Relaxed structures from a DFT study of HNMe2 adsorbed on amorphous HfO2 with 6.7 F per nm²

They can include metastable forms and reference structures, such as a clean host or a free molecule. Learned potentials proposed many of the starting structures, and made any amorphous part.

A slab (C2F8H13Hf28NO55), relaxed in r2SCAN+rVV10 with the first 49 atoms held:
107
Lattice="11.0452 0 0 -0.3012 10.8186 0 0 0 34" pbc="T T F"
H 3.936 6.808 5
O 4.146 7.473 5.655
H 0.503 1.544 6.021
H 2.618 3.776 6.006
O 1.034 0.885 6.479
O 1.971 3.436 6.627
H 6.892 8.544 6.691
O 1.544 9.102 6.869
O 9.528 8.735 7.066
Hf 3.057 7.979 7.209
H 4.377 10.627 7.22
O 2.018 6.307 7.3
O 4.565 9.685 7.311
O 6.901 8.257 7.61
Hf -0.088 9.996 7.559
O 10.165 4.413 7.75
Hf 2.333 1.742 7.914
O 4.261 1.958 7.916
Hf 1.026 4.792 7.981
H 6.879 6.044 7.958
O 9.872 0.572 8.287
O 6.962 5.309 8.578
O 7.571 2.533 8.751
Hf 8.725 8.243 8.782
O 1.72 0.124 8.932
Hf 5.617 9.168 9.042
O 1.548 3.061 9.13
Hf 8.717 4.309 9.109
O 3.958 7.954 9.117
Hf 5.618 2.347 9.356
O 9.403 6.454 9.389
O 10.53 9.066 9.431
O 5.564 0.263 9.567
Hf 8.797 1.012 9.78
O 7.66 9.826 9.836
O 0.983 5.385 9.872
O 5.046 4.194 9.951
O 6.887 7.56 9.973
O 9.74 2.813 10.215
Hf 6.206 5.764 10.69
O 1.466 8.172 10.661
Hf 0.733 10.249 10.7
Hf -0.152 6.857 10.828
Hf 0.517 3.438 10.92
O 7.726 4.499 10.956
O 4.279 2.079 11.061
O 6.846 1.814 11.203
Hf 3.387 7.977 11.179
O 5.192 9.052 11.168
O 9.958 0.184 11.262
O 0.988 1.502 11.349
O 4.187 6.15 11.363
O 10.291 5.049 11.61
O 2.789 10.205 11.585
Hf 5.141 0.307 11.659
Hf 7.388 8.711 11.732
Hf 4.026 3.965 11.802
O 9.414 8.122 11.8
O 2.039 4.13 12.173
O 6.863 6.839 12.39
O 6.683 10.444 12.515
Hf 7.377 3.16 12.628
O 5.77 4.373 12.656
O 0.434 9.905 12.722
O 0.398 6.866 12.929
Hf 10.749 1.077 12.989
O -0.043 3.159 13.237
O 2.966 8.11 13.234
O 8.816 1.79 13.319
O 3.767 2.786 13.532
O 4.452 0.154 13.587
Hf 10.286 5.134 13.591
O 8.298 4.742 13.763
Hf 10.142 8.618 13.75
Hf 2.233 10.13 13.76
O 7.906 8.68 13.886
O 1.54 1.206 14.03
Hf 1.902 3.336 14.112
Hf 7.861 0.176 14.179
O 6.452 1.836 14.154
Hf 7.507 6.624 14.242
O 9.576 10.521 14.341
O 3.294 5.256 14.356
Hf 1.886 6.879 14.396
O 9.494 6.829 14.618
F 5.487 7.205 14.725
O 0.832 5.042 14.844
Hf 4.599 1.679 14.947
O 0.949 8.636 14.867
F 3.307 0.017 15.644
F 5.207 3.692 15.594
Hf 4.621 5.613 15.739
F 2.833 2.738 15.874
F 6.778 5.678 15.948
F 6.751 10.597 15.921
F 3.153 7.123 16.065
H 7.149 2.194 16.916
H 5.525 0.423 17.169
N 5.212 1.393 17.203
F 4.269 5.288 17.588
C 6.369 2.187 17.674
H 3.284 0.851 17.86
H 6.042 3.209 17.853
C 4.105 1.488 18.18
H 3.763 2.52 18.221
H 6.766 1.769 18.602
H 4.447 1.183 19.173

A slab (C2F8H13Hf28NO55), relaxed in r2SCAN+rVV10 with the first 49 atoms held:
107
Lattice="11.0452 0 0 -0.3012 10.8186 0 0 0 34" pbc="T T F"
H 3.936 6.808 5
O 4.146 7.473 5.655
H 0.503 1.544 6.021
H 2.618 3.776 6.006
O 1.034 0.885 6.479
O 1.971 3.436 6.627
H 6.892 8.544 6.691
O 1.544 9.102 6.869
O 9.528 8.735 7.066
Hf 3.057 7.979 7.209
H 4.377 10.627 7.22
O 2.018 6.307 7.3
O 4.565 9.685 7.311
O 6.901 8.257 7.61
Hf -0.088 9.996 7.559
O 10.165 4.413 7.75
Hf 2.333 1.742 7.914
O 4.261 1.958 7.916
Hf 1.026 4.792 7.981
H 6.879 6.044 7.958
O 9.872 0.572 8.287
O 6.962 5.309 8.578
O 7.571 2.533 8.751
Hf 8.725 8.243 8.782
O 1.72 0.124 8.932
Hf 5.617 9.168 9.042
O 1.548 3.061 9.13
Hf 8.717 4.309 9.109
O 3.958 7.954 9.117
Hf 5.618 2.347 9.356
O 9.403 6.454 9.389
O 10.53 9.066 9.431
O 5.564 0.263 9.567
Hf 8.797 1.012 9.78
O 7.66 9.826 9.836
O 0.983 5.385 9.872
O 5.046 4.194 9.951
O 6.887 7.56 9.973
O 9.74 2.813 10.215
Hf 6.206 5.764 10.69
O 1.466 8.172 10.661
Hf 0.733 10.249 10.7
Hf -0.152 6.857 10.828
Hf 0.517 3.438 10.92
O 7.726 4.499 10.956
O 4.279 2.079 11.061
O 6.846 1.814 11.203
Hf 3.387 7.977 11.179
O 5.192 9.052 11.168
O 9.957 0.184 11.262
O 0.988 1.502 11.349
O 4.187 6.15 11.363
O 10.29 5.049 11.609
O 2.789 10.204 11.585
Hf 5.142 0.307 11.659
Hf 7.387 8.711 11.733
Hf 4.026 3.964 11.802
O 9.414 8.122 11.8
O 2.039 4.13 12.173
O 6.863 6.839 12.389
O 6.683 10.444 12.516
Hf 7.377 3.161 12.628
O 5.77 4.373 12.657
O 0.433 9.904 12.722
O 0.398 6.866 12.929
Hf 10.748 1.077 12.989
O -0.044 3.159 13.236
O 2.965 8.109 13.234
O 8.815 1.79 13.32
O 3.766 2.786 13.533
O 4.452 0.153 13.587
Hf 10.286 5.134 13.59
O 8.297 4.742 13.763
Hf 10.141 8.618 13.75
Hf 2.233 10.128 13.758
O 7.905 8.679 13.887
O 1.539 1.206 14.029
Hf 1.901 3.336 14.112
Hf 7.861 0.177 14.181
O 6.45 1.837 14.154
Hf 7.506 6.624 14.242
O 9.575 10.521 14.341
O 3.293 5.254 14.357
Hf 1.885 6.878 14.396
O 9.493 6.828 14.618
F 5.485 7.203 14.723
O 0.831 5.042 14.844
Hf 4.598 1.678 14.947
O 0.948 8.635 14.867
F 3.303 0.011 15.639
F 5.207 3.69 15.596
Hf 4.62 5.612 15.74
F 2.83 2.738 15.873
F 6.776 5.678 15.949
F 6.753 10.608 15.926
F 3.154 7.123 16.065
H 7.114 2.208 16.962
H 5.511 0.417 17.171
N 5.183 1.382 17.21
F 4.262 5.285 17.587
C 6.32 2.188 17.705
H 3.252 0.809 17.834
H 5.976 3.205 17.882
C 4.061 1.449 18.174
H 3.708 2.477 18.226
H 6.706 1.772 18.64
H 4.395 1.133 19.166

A slab (C2F8H13Hf28NO55), relaxed in r2SCAN+rVV10 with the first 49 atoms held:
107
Lattice="11.0452 0 0 -0.3012 10.8186 0 0 0 34" pbc="T T F"
H 3.936 6.808 5
O 4.146 7.473 5.655
H 0.503 1.544 6.021
H 2.618 3.776 6.006
O 1.034 0.885 6.479
O 1.971 3.436 6.627
H 6.892 8.544 6.691
O 1.544 9.102 6.869
O 9.528 8.735 7.066
Hf 3.057 7.979 7.209
H 4.377 10.627 7.22
O 2.018 6.307 7.3
O 4.565 9.685 7.311
O 6.901 8.257 7.61
Hf -0.088 9.996 7.559
O 10.165 4.413 7.75
Hf 2.333 1.742 7.914
O 4.261 1.958 7.916
Hf 1.026 4.792 7.981
H 6.879 6.044 7.958
O 9.872 0.572 8.287
O 6.962 5.309 8.578
O 7.571 2.533 8.751
Hf 8.725 8.243 8.782
O 1.72 0.124 8.932
Hf 5.617 9.168 9.042
O 1.548 3.061 9.13
Hf 8.717 4.309 9.109
O 3.958 7.954 9.117
Hf 5.618 2.347 9.356
O 9.403 6.454 9.389
O 10.53 9.066 9.431
O 5.564 0.263 9.567
Hf 8.797 1.012 9.78
O 7.66 9.826 9.836
O 0.983 5.385 9.872
O 5.046 4.194 9.951
O 6.887 7.56 9.973
O 9.74 2.813 10.215
Hf 6.206 5.764 10.69
O 1.466 8.172 10.661
Hf 0.733 10.249 10.7
Hf -0.152 6.857 10.828
Hf 0.517 3.438 10.92
O 7.726 4.499 10.956
O 4.279 2.079 11.061
O 6.846 1.814 11.203
Hf 3.387 7.977 11.179
O 5.192 9.052 11.168
O 9.956 0.181 11.262
O 0.983 1.501 11.351
O 4.185 6.151 11.363
O 10.294 5.047 11.613
O 2.784 10.207 11.585
Hf 5.144 0.312 11.656
Hf 7.392 8.707 11.73
Hf 4.034 3.958 11.815
O 9.415 8.123 11.807
O 2.046 4.109 12.178
O 6.872 6.837 12.387
O 6.7 10.453 12.496
Hf 7.387 3.168 12.618
O 5.778 4.385 12.651
O 0.428 9.906 12.727
O 0.402 6.863 12.93
Hf 10.743 1.073 12.992
O -0.044 3.155 13.243
O 2.965 8.111 13.235
O 8.814 1.784 13.313
O 4.463 0.139 13.579
O 3.782 2.756 13.551
Hf 10.295 5.13 13.595
O 8.305 4.742 13.771
Hf 10.139 8.624 13.758
Hf 2.24 10.132 13.756
O 7.893 8.681 13.897
O 1.531 1.202 14.035
O 6.457 1.871 14.092
Hf 1.914 3.315 14.118
Hf 7.831 0.184 14.165
Hf 7.509 6.623 14.242
O 3.303 5.253 14.332
Hf 1.885 6.877 14.393
O 9.553 10.522 14.357
O 9.497 6.832 14.62
F 5.482 7.197 14.705
O 0.844 5.036 14.845
O 0.948 8.632 14.87
Hf 4.652 1.647 14.957
F 5.25 3.707 15.531
F 3.308 0.026 15.629
Hf 4.62 5.607 15.719
F 6.383 10.684 15.751
F 2.85 2.742 15.888
F 6.78 5.705 15.965
F 3.154 7.101 16.073
H 6.814 2.91 17.07
N 5.051 1.764 17.296
H 4.471 2.579 17.495
F 4.241 5.182 17.549
H 7.055 1.23 17.603
C 6.43 2.114 17.704
H 4.775 10.556 17.841
H 3.485 0.503 17.924
C 4.544 0.646 18.118
H 6.446 2.447 18.745
H 4.705 0.85 19.18
